Relaxed surfaces of CrTiVTe4 (Cm)

Miller indices refer to the conventional cell with roughly a = 14.2 Å, b = 3.9 Å, c = 6.9 Å, beta = 117.6°. A slab's termination, or an adsorbate's site, needn't be the most stable one. Unless it was free, the lattice is the bulk crystal's, which may come from another functional.

A (20-1) slab (2 Cr, 8 Te, 2 Ti and 2 V atoms, net moment 14 μB), relaxed in r2SCAN with the first 6 atoms held:
14
Lattice="4.0098 0 0 2.0049 7.2926 0 0 0 24.3341" pbc="T T F"
Te 4.01 0.483 10.363
Ti 4.01 5.85 10.555
Te 2.005 3.842 10.907
Te 4.01 5.882 13.428
Cr 2.005 3.816 13.72
Te 4.01 1.957 13.87
Te 2.005 1.997 7.27
Cr 4.01 0.053 7.75
Te 4.01 5.47 7.732
V 4.01 2.96 9.091
V 2.005 6.793 15.249
Ti 4.01 2.295 16.447
Te 2.005 4.251 16.542
Te 2.005 0.437 17.131

A (111) slab (8 Cr, 32 Te, 8 Ti and 8 V atoms, net moment 56 μB), relaxed in r2SCAN with the first 26 atoms held:
56
Lattice="8.0751 0 0 -3.8701 14.3749 0 0 0 26.9483" pbc="T T F"
Te 4.158 2.965 11.731
Te 0.124 3.104 11.654
Te 2.223 10.153 11.731
Te -1.811 10.291 11.654
Ti 2.253 5.001 11.87
Ti 0.318 12.189 11.87
Cr 6.071 4.896 12.07
Cr 4.136 12.084 12.07
Te 4.225 6.947 12.162
Te 2.29 14.134 12.162
Te 0.104 6.869 12.258
Te -1.831 14.056 12.258
V 2.075 2.246 13.474
V 0.14 9.434 13.474
Te 2.115 4.758 14.716
Te 0.18 11.946 14.716
Te 6.149 4.62 14.793
Te 4.214 11.807 14.793
Ti 4.244 6.656 14.932
Ti 2.309 13.843 14.932
Cr -0.013 6.551 15.132
Cr -1.948 13.738 15.132
Te 0.076 1.414 15.224
Te -1.859 8.602 15.224
Te 4.031 1.336 15.32
Te 2.096 8.523 15.32
Te 4.362 9.008 8.253
Te 1.938 1.436 8.404
Te 6.102 1.557 8.44
Te 0.181 8.744 8.388
Te 1.933 5.145 8.856
Ti 0.028 3.192 8.983
Cr 3.945 3.225 9.057
Cr 2.147 10.595 9.064
Ti -1.537 10.691 9.056
Te 0.281 12.641 9.088
Te 6.063 5.304 9.16
Te 4.25 12.425 9.214
V 3.803 6.77 9.529
V 0.011 0.609 10.309
V -1.694 7.89 10.273
V 3.995 3.778 16.589
V 2.171 11.072 16.608
V 6.577 5.057 17.511
Ti 0.16 1.085 17.799
Te 4.155 6.321 17.795
Te 2.184 13.604 17.81
Ti -1.88 8.43 17.878
Te -1.941 13.425 17.902
Cr 3.838 0.951 18.009
Cr 2.022 8.269 18.08
Te 0.14 10.206 18.341
Te 1.996 2.962 18.423
Te 4.099 10.035 18.518
Te 5.967 2.722 18.641
Te -0.007 6.659 18.966

A (311) slab (5 Cr, 20 Te, 5 Ti and 5 V atoms, net moment 35 μB), relaxed in r2SCAN with the first 9 atoms held:
35
Lattice="8.0751 0 0 0.0561 9.3572 0 0 0 25.0041" pbc="T T F"
Te 1.982 1.103 10.598
Te 8.055 3.991 12.054
Te 4.101 4.034 12.171
Ti 1.952 5.926 12.415
V 4.065 1.212 12.48
Cr 6.209 5.959 12.638
Te 4.081 7.789 12.832
Te 0.047 7.895 12.95
Te 6.064 1.426 14.406
Te 4.055 9.097 7.189
Te 8.112 9.07 7.455
Te 7.972 3.457 7.816
Cr 2.086 1.605 7.942
Ti 5.878 1.537 7.982
Te 4.098 3.532 7.989
V 8.026 6.287 8.021
Te 2.037 6.526 9.692
Te 6.051 6.567 9.849
Ti 3.91 8.595 9.9
V 6.059 3.74 10.042
Cr 0.159 8.502 10.283
Te 6.064 0.951 10.587
Te 2.082 1.465 14.417
Ti 8.055 3.358 14.796
V 2.138 8.045 14.898
Cr 4.166 3.312 15.072
Te 2.143 5.236 15.209
Te 6.076 5.325 15.29
V 0.099 5.543 16.931
Te 4.104 8.353 16.944
Ti 5.968 0.886 16.958
Te 0.167 8.345 17.15
Cr 2.17 0.976 17.163
Te 0.039 2.792 17.612
Te 4.146 2.735 17.759

A (11-1) slab (3 Cr, 12 Te, 3 Ti and 3 V atoms, net moment 21 μB), relaxed in r2SCAN with the first 7 atoms held:
21
Lattice="7.4434 0 0 -3.184 6.8603 0 0 0 24.012" pbc="T T F"
Te 3.455 2.818 10.83
Te -1.726 6.163 10.831
Ti 3.256 5.448 11.938
V -1.573 3.616 12.007
Cr 1.17 1.732 12.062
Te 6.154 1.086 13.135
Te 0.894 4.385 13.182
Te 2.234 1.322 7.235
Te 4.408 4.499 7.226
V 4.613 1.993 8.526
Cr 0.144 0.074 8.621
Ti 2.249 3.689 8.575
Te 1.859 6.276 9.53
Te -0.282 2.723 9.597
Te 4.608 4.494 14.38
Te 2.513 0.909 14.459
Ti -0.062 0.365 15.348
Cr 2.26 3.433 15.481
V -0.259 5.194 15.46
Te -0.08 2.692 16.721
Te 2.155 5.899 16.698

A (110) slab (3 Cr, 12 Te, 3 Ti and 3 V atoms, net moment 21 μB), relaxed in r2SCAN with the first 7 atoms held:
21
Lattice="7.0091 0 0 -3.3763 6.6336 0 0 0 25.17" pbc="T T F"
Te 2.238 3.291 11.172
Ti -0.237 4.682 11.613
Te -2.432 6.326 12.134
V 3.344 1.085 12.576
Te 5.647 2.576 13.049
Cr 3.521 4.254 13.581
Te 1.069 5.569 13.998
Te 2.323 4.539 7.322
Te 1.514 0.61 7.594
Ti 0.044 5.591 8.332
V 3.194 2.372 8.841
Te -1.331 3.574 9.261
Cr 3.697 5.577 9.546
Te 4.62 0.245 10.267
Te 2.116 2.062 14.929
Ti -0.4 3.506 15.618
Te -2.418 5.355 15.961
V 0.109 6.496 16.302
Cr 3.385 3.222 16.965
Te 5.448 1.534 17.153
Te 1.065 4.388 17.768

A (112) slab (5 Cr, 20 Te, 5 Ti and 5 V atoms, net moment 35 μB), relaxed in r2SCAN with the first 13 atoms held:
35
Lattice="7.4434 0 0 1.0192 10.602 0 0 0 26.3661" pbc="T T F"
Te 4.017 8.834 11.298
Cr 5.374 6.339 11.854
Te 6.741 3.993 12.208
Te 2.914 5.17 12.303
V 1.55 9.857 12.26
Ti 4.28 2.778 12.72
Te 5.559 0.276 13.25
Te 1.918 1.369 13.55
Cr 4.294 9.476 14.106
V 6.894 2.392 14.512
Te 5.661 7.13 14.46
Te 1.834 8.307 14.555
Ti 3.2 5.915 14.972
Te 2.25 7.667 7.299
Te 5.878 9.289 7.846
Cr 1.002 9.758 8.202
Ti 7.341 7.015 8.517
Te 1.007 4.513 8.596
Te 5.011 5.6 9.104
Cr 6.295 3.268 9.716
V 2.51 6.53 9.882
Te 0.328 0.969 10.047
Te 3.881 2.026 10.04
Ti 6.294 10.355 10.372
Te 7.694 7.731 11.088
Te 4.481 3.414 15.603
Te 0.871 4.46 15.846
Cr 2.044 1.981 16.26
V 5.983 5.621 16.68
Te 7.06 0.741 16.835
V 5.496 8.657 16.866
Ti 2.034 9.014 17.112
Te 3.656 6.763 17.705
Te 3.1 0.071 17.861
Te 7.428 7.529 18.249

A (31-2) slab (5 Cr, 20 Te, 5 Ti and 5 V atoms, net moment 35 μB), relaxed in r2SCAN with the first 11 atoms held:
35
Lattice="7.5632 0 0 2.0706 9.1254 0 0 0 27.7944" pbc="T T F"
Ti 3.993 6.109 11.915
Te 1.247 1.787 12.5
Te 9.168 7.298 12.719
Cr 6.485 2.961 13.347
Te 5.398 7.714 13.819
V 3.621 1.373 13.944
Te 3.962 4.189 14.052
Ti 2.93 8.993 14.49
Te 7.747 4.671 15.075
Te 6.035 1.057 15.294
Cr 5.422 5.845 15.922
Te 5.4 5.011 7.436
Te 7.353 1.977 8.622
Cr 3.222 6.197 8.602
Te 8.313 7.436 8.819
V 7.768 4.696 9.006
Ti 5.224 3.376 9.519
Te 4.466 8.125 9.925
Te 2.658 4.189 10.242
Cr 7.555 0.094 10.726
V 6.818 7.631 11.341
Te 6.519 4.878 11.381
Te 5.041 1.295 11.476
Te 2.262 1.494 16.423
Te 2.924 7.015 16.476
V 2.447 4.277 16.558
Ti 7.329 2.756 17.19
Te 6.796 7.708 17.561
Te 4.866 3.831 17.859
Cr 4.346 8.658 18.398
V 1.73 7.16 18.847
Ti 6.196 5.704 19.136
Te 7.503 0.732 19.186
Te 1.084 4.441 19.185
Te 4.094 6.829 20.413

A (40-3) slab (5 Cr, 20 Te, 5 Ti and 5 V atoms, net moment 35 μB), relaxed in r2SCAN with the first 16 atoms held:
35
Lattice="4.0098 0 0 2.0049 19.3646 0 0 0 28.0424" pbc="T T F"
Te 2.005 17.075 11.537
Cr 2.005 5.493 11.928
Te 4.01 13.715 12.075
V 2.005 8.785 12.422
Te 4.01 3.775 12.653
Ti 2.005 11.948 12.862
Te 2.005 0.439 13.291
Te 4.01 10.151 13.826
Cr 2.005 17.934 14.216
Te 2.005 6.791 14.364
V 4.01 1.861 14.711
Te 4.01 16.215 14.942
Ti 4.01 5.023 15.15
Te 2.005 12.879 15.579
Te 2.005 3.226 16.115
Cr 4.01 11.01 16.505
Te 4.01 17.307 7.941
Cr 2.005 18.964 8.061
Te 2.005 14.097 8.701
Cr 4.01 12.436 9.755
Te 4.01 1.415 9.921
V 4.01 15.622 10.153
Te 2.005 10.66 10.314
Ti 4.01 18.909 10.453
Te 4.01 7.226 10.944
Te 2.005 19.211 16.762
Te 2.005 9.206 16.958
V 4.01 14.302 17.021
Ti 4.01 17.328 17.29
Te 4.01 6.018 17.818
Te 2.005 15.77 18.525
V 2.005 7.435 18.965
Te 4.01 12.238 19.028
Ti 2.005 10.305 19.352
Te 4.01 8.736 20.59

A (113) slab (7 Cr, 28 Te, 7 Ti and 7 V atoms, net moment 49 μB), relaxed in r2SCAN with the first 19 atoms held:
49
Lattice="7.4434 0 0 -0.0608 13.9223 0 0 0 28.2512" pbc="T T F"
Ti 4.28 3.603 12.211
V 0.531 0.051 12.326
Cr 4.294 10.437 12.495
Te 5.559 1.219 13.138
Te 1.834 9.355 13.127
Te 5.661 8.178 13.224
Te 1.918 2.346 13.258
Ti 3.2 7.062 13.926
V 6.894 3.511 14.041
Cr 3.214 13.896 14.21
Te 0.754 12.815 14.842
Te 4.479 4.678 14.853
Te 4.581 11.638 14.939
Te 0.838 5.806 14.973
Ti 2.12 10.522 15.64
V 5.814 6.971 15.756
Cr 2.194 3.434 15.925
Te 7.178 2.353 16.557
Te 3.398 8.138 16.568
Te 1.115 10.973 7.775
Te 4.657 12.617 8.056
Cr 7.219 13.173 8.118
Ti 6.217 10.538 9.095
Te 7.338 8.087 9.576
Te 3.735 2.36 9.725
Te 0.462 1.15 9.783
Cr 6.212 3.119 9.789
Te 3.897 9.23 9.911
Ti 5.244 0.156 10.352
V 1.391 10.287 10.518
Cr 5.197 7.046 10.906
Te 2.829 5.827 11.456
Te 6.579 11.682 11.515
Te 2.92 12.726 11.533
Te 6.726 4.879 11.626
Te 3.639 1.257 16.64
Te 7.217 9.241 16.737
V 4.836 10.522 17.333
Cr 0.972 6.862 17.533
Ti 1.053 13.866 17.453
Te 5.993 5.727 18.317
Te 2.504 11.644 18.363
Te 6.194 12.688 18.401
V 3.411 3.085 18.776
V 3.971 0.087 19.007
Ti 7.396 3.473 18.954
Te 2.03 5.238 19.426
Te 1.599 1.328 19.9
Te 5.358 2.217 20.327

A (22-1) slab (6 Cr, 24 Te, 6 Ti and 6 V atoms, net moment 42 μB), relaxed in r2SCAN with the first 20 atoms held:
42
Lattice="7.4434 0 0 -0.0046 12.5402 0 0 0 26.9136" pbc="T T F"
Ti 3.256 4.318 11.048
Te 6.149 12.336 10.988
Te 0.271 8.69 11.158
Te 0.894 2.952 11.948
Cr 5.43 7.304 12.039
Te 2.533 11.903 12.086
V 2.686 9.129 12.51
Te 2.97 6.386 12.892
Ti 0.072 10.908 12.952
Te 4.535 2.741 13.062
Cr 2.251 1.355 13.943
Te 5.154 9.543 13.852
Te 6.797 5.953 13.99
V 6.95 3.18 14.414
Te 7.234 0.437 14.796
Ti 4.336 4.959 14.856
Te 1.351 9.331 14.966
Te 1.974 3.593 15.756
Cr 6.51 7.946 15.847
Te 3.618 0.004 15.894
Te 6.538 8.215 7.375
Te 1.23 11.338 8.176
Cr 4.493 6.929 8.676
V 1.499 8.518 8.775
Te 2.073 5.836 8.921
Ti 6.543 10.176 9.245
Te 3.386 2.179 9.27
Te 3.958 9.168 10.026
Cr 1.226 0.708 10.208
Te 5.818 5.199 10.21
V 5.683 2.478 10.679
V 3.942 9.836 16.213
Te 3.891 7.091 16.633
Ti 1.042 11.68 16.705
Te 5.729 3.1 16.862
Te 6.327 10.132 17.568
Cr 3.307 2.028 17.714
Ti 5.067 5.293 18.147
V 0.77 3.745 18.171
Te 7.415 6.395 18.444
Te 1.019 0.946 18.721
Te 3.166 4.063 19.621

A (010) slab (6 Cr, 24 Te, 6 Ti and 6 V atoms, net moment 42 μB), relaxed in r2SCAN:
42
Lattice="7.0091 0 0 0.2565 12.6467 0 0 0 24.7245" pbc="T T F"
Te 5.252 7.6 6.731
Te 1.969 11.058 7.079
Te 4.364 1.34 7.327
Te 2.317 4.814 7.251
V 6.959 9.41 7.749
Cr 6.919 12.628 7.814
Ti 7.088 6.14 7.962
Cr 3.74 6.479 8.978
Ti 3.162 12.561 9.108
V 3.282 3.028 9.265
Te 5.651 4.474 9.392
Te 5.609 10.941 9.444
Te 0.86 1.677 9.469
Te 1.327 7.897 9.497
Te 4.608 7.887 11.234
Te 4.338 1.372 11.329
Te 2.211 4.717 11.326
Ti 6.754 6.17 11.275
V 6.942 9.446 11.446
Te 2.225 11.022 11.372
Cr 6.828 0.058 11.487
Cr 3.451 6.381 13.237
V 3.309 3.123 13.278
Te 5.601 4.699 13.353
Te 0.962 7.696 13.395
Te 5.844 11.04 13.398
Ti 3.378 12.493 13.449
Te 0.975 1.564 13.49
Te 4.703 1.573 15.227
Te 1.977 4.618 15.28
Te 4.493 8.001 15.256
Te 2.274 10.797 15.332
V 6.915 9.351 15.46
Ti 6.538 6.238 15.617
Cr 0.107 0.156 15.746
Ti 3.712 12.463 16.763
Cr 3.286 6.304 16.91
V 3.326 3.087 16.975
Te 0.988 7.663 17.398
Te 5.95 11.137 17.473
Te 5.345 4.735 17.646
Te 1.619 1.277 17.993
